Relaxed structures: amorphous La53Al29Sr18 oxynitride with 16% N

A learned potential made each cell by melting and quenching, and DFT then relaxed it at 0 K.

A cell of the glass, with its volume free (Al12La23N9O47Sr8), relaxed in r2SCAN+rVV10:
99
Lattice="11.7305 0 0 0 11.7305 0 0 0 11.7305" pbc="T T T"
O 7.53 3.18 0.01
O 4.988 8.834 0.123
O 7.387 6.208 0.298
O 4.247 11.676 0.511
La 0.145 7.964 0.573
O 10.63 3.079 0.703
La 4 6.783 1.13
O 2.514 9.601 1.071
Al 4.228 10.032 1.13
La 1.539 0.066 1.155
La 5.441 3.25 1.157
Sr 0.769 4.443 1.459
La 8.728 4.906 1.508
La 6.788 11.583 1.525
O 8.246 9.611 1.565
O 10.801 6.25 1.742
O 8.783 0.961 1.977
Al 10.142 2.047 2.001
O 1.897 6.756 2.236
O 11.445 0.96 2.518
O 11.655 9.179 2.498
O 5.008 10.03 2.714
O 5.556 1.428 2.819
O 6.967 4.086 2.773
O 4.071 4.317 2.918
O 5.364 7.002 2.954
La 9.889 10.705 2.975
O 9.83 3.219 3.28
La 7.148 8.326 3.415
La 2.235 9.083 3.482
O 1.462 2.992 3.669
La 10.898 7.179 3.929
N 2.009 0.127 3.963
Al 0.662 1.413 3.98
Sr 7.627 2.065 4.11
La 3.753 2.226 4.139
O 7.743 11.033 4.08
O 8.516 6.566 4.176
La 5.713 5.169 4.339
Sr 2.17 5.493 4.338
Al 10.401 3.32 4.935
O 10.134 9.286 4.937
La 5.384 10.786 5.026
N 1.179 7.762 5.196
O 11.302 4.824 5.307
N 11.219 1.678 5.395
O 5.814 2.942 5.384
N 3.273 9.681 5.602
N 6.598 8.903 5.734
Al 2.464 11.323 5.662
O 3.399 3.917 5.906
O 8.937 3.456 5.961
N 4.029 6.693 6.13
Al 2.773 8.023 6.302
O 3.807 0.674 6.352
Sr 9.195 5.791 6.444
La 8.461 10.2 6.352
La 1.238 3.381 6.767
La 0.139 9.276 6.752
O 7.053 0.37 6.962
Al 11.526 0.753 6.99
Al 3.622 5.247 7.13
N 1.349 11.569 7.117
La 5.984 7.453 7.424
La 5.254 2.449 7.49
O 10.227 11.406 7.551
La 8.887 1.869 7.657
O 10.499 7.566 7.707
Al 2.804 0.543 8.018
O 1.967 8.281 7.955
O 11.388 2.176 8.106
N 2.045 5.124 8.051
O 4.971 4.768 8.201
O 2.762 2.282 8.324
O 8.065 6.528 8.629
O 8.249 9.332 8.755
Al 9.24 7.851 8.932
O 7.169 2.62 8.998
O 5.236 8.696 9.044
Sr 6.172 10.943 9.011
La 0.643 6.444 9.164
N 3.705 11.508 9.383
La 3.205 9.163 9.854
O 9.408 1.586 9.991
La 3.06 3.955 10.042
Sr 6.685 4.899 10.058
Sr 9.705 10.866 10.207
La 11.631 2.186 10.483
O 10.14 8.118 10.453
Al 7.756 1.9 10.564
O 4.845 2.332 10.643
O 0.834 4.469 10.707
Al 3.805 0.934 10.811
O 1.903 7.413 10.848
O 7.292 0.206 10.93
Sr 7.345 8.356 11.286
O 2.27 1.769 11.413
O 11.674 11.563 11.37
O 4.489 5.027 11.555

A cell of the glass, with its volume free (Al13La22N9O47Sr8), relaxed in r2SCAN+rVV10:
99
Lattice="11.7535 0 0 0 11.7535 0 0 0 11.7535" pbc="T T T"
Al 11.632 2.325 0.078
O 5.994 5.93 0.124
O 8.974 5.983 0.206
O 0.321 0.574 0.268
O 2.56 5.434 0.352
La 4.337 7.501 0.543
La 9.773 8.226 0.506
O 2.28 8.751 0.634
Sr 5.473 3.815 0.874
Al 10.958 11.078 0.865
O 3.681 1.807 0.963
La 8.462 2.225 1.176
O 11.473 6.775 1.213
Sr 2.379 11.039 1.193
N 7.809 8.989 1.422
O 9.674 0.271 1.658
N 11.402 3.115 1.777
O 6.561 0.866 1.96
La 2.023 3.674 1.954
La 10.037 5.113 2.208
N 0.101 10.163 2.183
O 7.816 4.039 2.39
La 1.309 7.861 2.469
La 7.959 10.722 2.882
O 4.21 4.491 3.102
La 11.288 1.219 3.248
O 3.767 7.47 3.174
O 1.64 5.508 3.429
La 4.857 0.7 3.814
O 2.033 1.667 3.751
Al 3.352 5.885 3.798
Al 11.346 9.928 3.937
Sr 6.463 4.922 4.216
N 9.603 10.034 4.34
O 9.853 5.683 4.411
O 0.408 8.479 4.607
O 9.903 1.896 4.79
O 6.354 10.785 4.829
N 3.288 10.862 4.837
O 0.365 11.268 4.941
Al 1.942 0.337 4.975
La 4.853 8.815 5.103
O 6.621 7.161 5.303
La 8.782 8.152 5.439
La 2.819 3.374 5.517
O 3.342 5.72 5.545
Sr 0.295 6.203 5.479
N 4.923 2.099 5.592
La 9.694 3.832 5.86
O 0.483 3.9 6.238
O 7.355 3.848 6.305
Sr 9.925 11.606 6.354
O 1.816 1.234 6.525
Al 6.415 2.365 6.634
La 1.592 9.528 6.589
Al 6.854 11.035 6.591
O 7.539 0.96 6.839
O 3.693 8.383 7.022
N 8.072 9.771 7.091
O 9.872 6.941 7.183
O 0.929 7.416 7.549
O 5.375 10.85 7.53
Sr 7.119 6.005 7.625
La 3.823 0.768 7.68
O 3.111 3.312 7.912
La 3.062 6.272 7.906
O 11.102 9.63 7.895
Al 11.072 7.852 8.082
La 0.537 2.792 8.189
O 10.054 3.751 8.209
O 5.819 2.445 8.347
O 5.075 5.28 8.398
O 10.561 1.015 8.499
O 2.374 10.57 8.492
Al 4.642 3.669 8.805
La 8.526 2.184 9.18
La 4.306 9.503 9.232
La 8.845 9.589 9.181
O 1.275 5.217 9.47
Sr 0.304 11.251 9.598
O 7.98 5.179 9.68
O 10.664 7.555 9.79
O 3.486 7.511 9.93
La 10.245 5.194 10.011
O 3.666 0.661 10.172
O 3.935 3.573 10.467
O 7.483 7.964 10.501
O 7.476 10.765 10.643
Al 2.274 4.447 10.677
Sr 1.209 7.397 10.748
N 1.439 2.837 10.999
O 10.107 2.766 10.998
Al 7.465 6.218 11.028
Al 3.083 2.032 11.061
O 7.117 2.227 11.119
O 10.558 10.18 11.162
La 5.708 0.347 11.511
Al 6.895 9.322 11.629
N 5.088 9.701 11.638

A cell of the glass, with its volume free (Al12La23N9O46Sr7), relaxed in r2SCAN+rVV10:
97
Lattice="11.6084 0 0 0 11.6084 0 0 0 11.6084" pbc="T T T"
O 8.806 1.939 0.336
Al 1.022 4.836 0.27
La 3.994 5.838 0.469
Sr 6.611 3.324 0.839
La 7.422 7.922 0.863
La 3.535 1.433 0.975
O 5.734 1.005 1.151
O 4.311 3.592 1.224
O 6.158 9.82 1.19
La 3.921 9.561 1.307
La 10.376 9.969 1.304
N 9.998 7.564 1.629
O 6.11 6.104 1.728
Al 9.453 1.534 1.915
O 8.714 11.527 1.913
N 1.614 4.798 2.012
O 11.139 1.358 2.349
O 3.416 7.484 2.26
La 1.02 7.021 2.414
O 3.03 11.322 2.601
La 8.253 5.197 2.902
O 8.668 2.728 2.995
O 7.606 8.391 3.148
La 7.101 10.717 3.34
La 3.733 4.132 3.353
Sr 0.114 3.452 3.582
O 6.301 3.855 3.567
La 1.039 0.19 3.736
Sr 5.507 7.374 3.842
O 10.581 5.602 3.948
O 11.162 9.917 3.873
Al 7.329 2.581 4.214
La 9.558 7.955 4.174
O 2.729 2.25 4.259
O 5.189 9.783 4.391
O 6.524 1.076 4.529
O 1.216 7.166 4.677
O 7.855 6.144 4.856
La 4.231 0.201 4.991
O 4.251 5.512 5.099
O 8.803 10.116 5.202
Al 0.146 5.973 5.311
Al 10.483 10.576 5.441
O 11.004 0.634 5.499
O 7.97 3.214 5.722
O 2.126 11.082 5.845
Sr 3.104 7.667 5.996
N 0.566 4.408 6.092
O 10.574 6.938 6.333
La 6.246 5.144 6.358
Sr 3.032 3.82 6.532
Sr 6.836 9.531 6.641
La 9.463 4.745 6.668
O 5.607 7.443 6.72
O 11.352 9.685 6.861
O 5.365 0.016 6.994
Al 1.534 10.337 7.34
Sr 7.239 1.583 7.354
La 0.048 1.826 7.431
O 5.283 3.318 7.616
Al 10.456 8.185 7.565
O 2.968 6.085 7.947
N 8.894 8.908 8.125
N 2.925 9.26 8.079
O 1.871 2.981 8.395
O 10.72 3.748 8.362
N 7.965 4.881 8.422
O 9.571 1.12 8.609
La 0.93 5.257 8.613
N 1.088 11.472 8.73
La 4.712 7.496 8.837
La 4.225 11.183 8.878
O 11.421 7.588 8.95
O 6.192 9.789 9.179
La 10.28 10.651 9.256
Al 5.435 3.177 9.375
Al 7.738 8.893 9.525
O 6.815 2.149 9.849
Al 7.211 5.543 9.929
O 4.088 2.192 10.033
Al 2.436 2.782 10.008
La 9.27 3.197 10.04
O 6.998 7.312 10.023
La 1.671 8.619 10.132
O 5.572 4.81 10.204
Al 1.406 11.59 10.563
O 2.268 4.402 10.69
O 3.82 7.944 10.993
N 8.666 9.626 10.998
O 3.067 10.947 11.043
O 1.582 1.664 11.062
La 10.188 6.705 11.056
O 11.065 4.528 11.153
N 0.301 10.279 11.267
La 7.259 0.065 11.386
O 8.215 5.211 11.385
O 1.013 6.668 11.522

A cell of the glass, with its volume free (Al12La23N9O47Sr8), relaxed in r2SCAN+rVV10:
99
Lattice="11.8175 0 0 0 11.8175 0 0 0 11.8175" pbc="T T T"
Al 9.888 7.243 0.385
La 1.387 10.899 0.518
O 8.859 2.508 0.588
Al 1.635 2.747 0.585
La 4.549 8.468 0.57
Sr 9.212 0.004 1.076
O 8.622 6.17 1.099
La 1.097 7.185 1.211
O 8.404 9.409 1.237
La 10.302 4.138 1.515
O 10.897 8.054 1.544
O 0.199 2.488 1.601
O 2.943 3.147 1.742
Sr 5.569 3.69 1.679
O 5.74 6.283 1.73
O 2.355 9.106 1.786
O 11.283 11.259 2.056
O 5.729 9.606 2.279
Al 7.411 6.247 2.416
O 2.378 0.171 2.662
O 0.452 5.442 2.745
Al 7.414 9.26 2.666
Al 3.145 1.74 2.912
O 4.88 1.782 3.061
O 7.471 4.572 3.077
Sr 10.259 9.325 3.32
La 0.162 0.975 3.529
O 8.037 10.762 3.483
N 7.6 7.671 3.585
La 2.487 4.709 3.701
La 5.855 11.66 3.731
Sr 5.033 7.601 3.878
La 2.363 9.718 3.935
O 10.303 4.21 4.056
O 2.542 7.217 4.094
O 2.18 2.354 4.296
Al 11.41 5.588 4.279
La 8.275 3.233 4.677
O 4.501 10.105 4.676
O 10.715 7.08 4.831
O 0.379 10.601 4.841
O 10.198 1.561 5.192
O 7.152 1.178 5.334
O 0.801 5.024 5.501
O 3.9 4.772 5.555
O 9.355 9.265 5.729
La 8.397 7.243 5.786
La 9.098 11.472 6.14
O 4.938 7.417 6.204
La 11.228 3.262 6.457
La 2.698 6.659 6.466
La 11.551 8.652 6.45
Sr 3.104 2.759 6.639
O 8.605 4.62 6.574
La 4.705 9.679 6.943
N 2.299 9.069 7.066
La 1.518 11.459 7.059
N 3.991 0.355 7.353
La 6.05 1.543 7.375
O 1.008 2.004 7.456
O 10.982 10.721 7.548
Sr 5.771 5.56 7.551
O 7.802 0.046 8.091
N 7.419 7.584 8.188
O 10.573 7.649 8.222
Al 8.802 4.265 8.342
O 4.503 3.355 8.597
N 10.374 3.263 8.712
O 1.733 6.221 8.681
N 7.291 3.539 8.988
Al 9.013 7.386 9.056
N 5.534 10.032 9.148
O 4.726 7.073 9.257
Al 6.087 8.258 9.302
O 1.399 11.375 9.343
O 9.153 5.65 9.388
Al 6.827 11.261 9.51
La 11.558 5.473 9.64
La 2.431 8.455 9.605
La 0.419 1.751 9.759
Al 5.762 2.994 9.845
La 10.746 10.067 9.77
La 3.837 0.115 9.888
N 6.077 1.137 9.969
La 8.643 1.812 10.178
Sr 3.351 5.038 10.274
O 10.632 0.397 10.747
N 9.339 8.153 10.701
O 8.074 10.816 10.706
O 0.63 8.975 10.941
O 1.216 3.806 11.013
Sr 7.138 5.74 10.972
O 6.544 8.216 11.07
O 5.408 4.023 11.202
O 3.364 10.081 11.202
Al 8.001 9.164 11.384
O 2.119 1.277 11.517
O 2.883 6.995 11.578
O 11.042 5.889 11.816

A cell of the glass, with its volume free (Al13La22N9O47Sr8), relaxed in r2SCAN+rVV10:
99
Lattice="11.7712 0 0 0 11.7712 0 0 0 11.7712" pbc="T T T"
O 4.379 11.17 0.068
La 7.741 6.269 0.159
N 2.583 6.61 0.241
N 0.798 4.108 0.403
N 6.522 2.007 0.498
La 3.912 1.547 0.708
La 9.068 2.248 0.707
Al 0.911 2.291 0.718
La 6.724 11.067 0.651
La 3.37 9.091 0.802
O 11.334 1.229 1.059
Al 10.991 4.799 1.167
O 8.782 11.687 1.343
Al 1.616 5.547 1.421
La 4.609 5.8 1.479
N 11.734 6.353 1.863
O 2.058 1.845 2.034
Al 6.276 2.475 2.269
O 10.403 3.672 2.384
O 6.89 6.368 2.393
O 5.333 3.889 2.703
O 4.286 7.838 2.684
O 5.057 1.289 2.842
O 2.626 5.047 2.768
O 2.412 9.818 2.932
O 6.565 10.399 2.853
O 7.829 2.721 3.053
Sr 0.23 8.534 3.392
La 0.28 0.852 3.546
La 3.282 3.025 3.848
Al 9.428 3.188 3.759
La 6.473 8.224 3.827
La 8.66 11.275 3.762
Al 3.301 8.646 3.942
O 10.907 10.593 3.998
O 9.918 1.578 4.33
La 11.765 5.234 4.259
O 0.908 2.968 4.419
La 6.792 4.648 4.61
O 2.085 7.592 4.663
La 5.195 11.585 4.712
N 9.331 4.528 4.997
O 8.319 9.22 5.039
O 11.052 7.294 5.246
N 4.581 9.121 5.197
O 4.478 4.3 5.426
O 7.209 0.34 5.501
O 3.71 1.426 5.712
O 6.683 6.63 5.723
O 0.627 0.461 5.934
La 3.38 6.208 6.011
La 9.044 7.14 6.13
O 1.396 5.066 6.268
Sr 8.606 2.192 6.47
La 10.803 10.562 6.501
La 0.717 2.703 6.699
Sr 2.507 10.922 6.656
O 6.781 3.697 6.98
Al 4.781 8.972 7.041
La 4.651 2.93 7.357
Sr 0.563 7.168 7.383
Sr 7.521 10.466 7.431
O 4.975 10.735 7.352
O 3.298 8.147 7.551
O 0.739 9.577 7.648
O 9.365 0.219 7.695
O 9.364 8.972 7.667
O 10.595 2.635 8.076
Sr 6.516 5.782 8.261
O 5.912 8.308 8.316
O 4.152 5.189 8.419
O 2.193 2.32 8.513
O 10.111 6.54 8.487
Al 10.31 1.081 8.919
O 2.509 11.271 9.101
Al 9.62 8.139 9.192
N 11.758 0.057 9.416
Sr 9.573 4.328 9.433
O 1.386 6.086 9.426
Al 0.841 10.096 9.352
Al 1.573 0.959 9.517
La 4.778 11.579 9.491
O 5.277 2.085 9.59
La 3.592 7.283 9.7
Al 6.57 8.626 10.044
O 10.997 9.025 9.998
O 6.733 10.417 10.039
La 2.448 4.143 10.189
N 8.205 7.815 10.298
O 9.443 1.541 10.382
O 7.091 4.456 10.392
O 1.779 9.098 10.591
Al 5.975 3.148 10.862
O 1.911 1.731 11.085
La 0.328 7.177 11.091
N 5.342 7.951 11.28
O 4.419 3.855 11.516
Sr 10.51 11.132 11.476
O 9.699 4.914 11.759

A cell of the glass, with its volume free (Al13La24N9O50Sr8), relaxed in r2SCAN+rVV10:
104
Lattice="11.8716 0 0 0 11.8716 0 0 0 11.8716" pbc="T T T"
Al 3.456 8.381 0.086
O 2.156 9.606 0.092
O 0.125 11.799 0.216
La 5.01 2.883 0.311
O 5.618 5.444 0.311
O 11.331 9.102 0.343
N 5.05 9.165 0.335
Al 7.304 6.026 0.354
O 8.148 11 0.497
O 0.04 5.957 0.707
O 11.687 2.66 0.887
O 2.781 3.579 1.034
O 7.619 7.704 1.093
O 4.084 0.86 1.434
O 2.927 7.199 1.35
O 8.253 5.105 1.542
Al 6.161 8.589 1.641
La 0.906 8.334 2.083
La 0.663 4.269 2.404
O 9.38 0.961 2.545
O 5.648 3.454 2.464
O 6.318 10.216 2.541
La 8.874 10.395 2.517
La 11.773 0.531 2.558
La 4.626 5.708 2.609
La 3.814 10.817 2.695
La 7.964 2.94 2.873
O 1.62 10.498 2.855
O 10.129 8.133 3.109
N 5.966 7.688 3.331
La 8.25 6.64 3.354
Sr 3.571 2.407 3.461
O 2.696 4.783 3.707
O 1.11 1.925 3.96
N 10.86 10.802 4.02
Al 6.302 9.382 4.128
O 11.451 4.478 4.281
O 8.203 4.577 4.422
O 3.825 0.311 4.494
O 0.552 7.955 4.476
Al 10.95 9.044 4.455
O 7.18 1.831 4.887
N 7.828 9.93 4.92
O 5.031 5.163 5.01
O 4.907 9.664 5.203
Al 3.257 5.085 5.356
La 9.447 0.222 5.609
Sr 10.622 6.168 5.551
La 1.461 11.559 5.577
O 3.069 6.832 5.712
O 8.012 7.086 5.899
Al 1.635 7.857 5.892
La 5.745 0.215 6.021
La 0.597 3.232 6.012
O 10.254 8.598 6.004
La 6.69 3.786 6.069
La 5.562 7.246 6.08
Al 8.515 8.79 6.163
N 2.007 9.503 6.504
Al 3.794 9.744 6.647
N 2.766 4.021 6.721
O 10.244 2.148 6.842
O 11.213 11.322 6.856
O 1.422 1.356 7.221
O 0.735 7.017 7.203
O 3.946 11.387 7.319
O 7.744 11.698 7.347
O 5.72 2.148 7.595
N 10.729 4.923 7.749
O 4.513 8.586 7.771
O 8.303 8.938 7.95
Al 9.805 3.404 8.016
O 8.068 3.864 7.989
O 6.028 6.099 8.01
Sr 11.533 9.228 8.023
Sr 3.134 6.229 8.237
La 3.318 2.256 8.385
La 8.648 6.399 8.362
Al 11.837 6.119 8.516
La 11.495 0.735 8.747
Al 8.05 10.527 8.681
La 7.665 1.551 9.005
O 10.75 7.225 9.431
Sr 3.223 10.398 9.443
O 9.317 11.464 9.478
O 1.158 5.486 9.617
N 9.915 2.515 9.655
Sr 6.269 4.519 9.69
O 6.58 10.529 9.659
O 0.778 10.564 9.715
Sr 5.916 8.127 9.811
O 1.148 2.353 9.99
O 3.969 4.002 10.105
O 3.731 0.75 10.397
O 3.488 7.482 10.43
N 8.022 6.253 10.554
La 11.424 3.843 10.744
O 6.887 1.851 11.202
La 2.621 5.452 11.387
Al 0.562 10.231 11.418
Sr 9.602 0.862 11.721
La 10.091 7.241 11.707
La 6.057 11.37 11.738
La 2.042 1.358 11.815
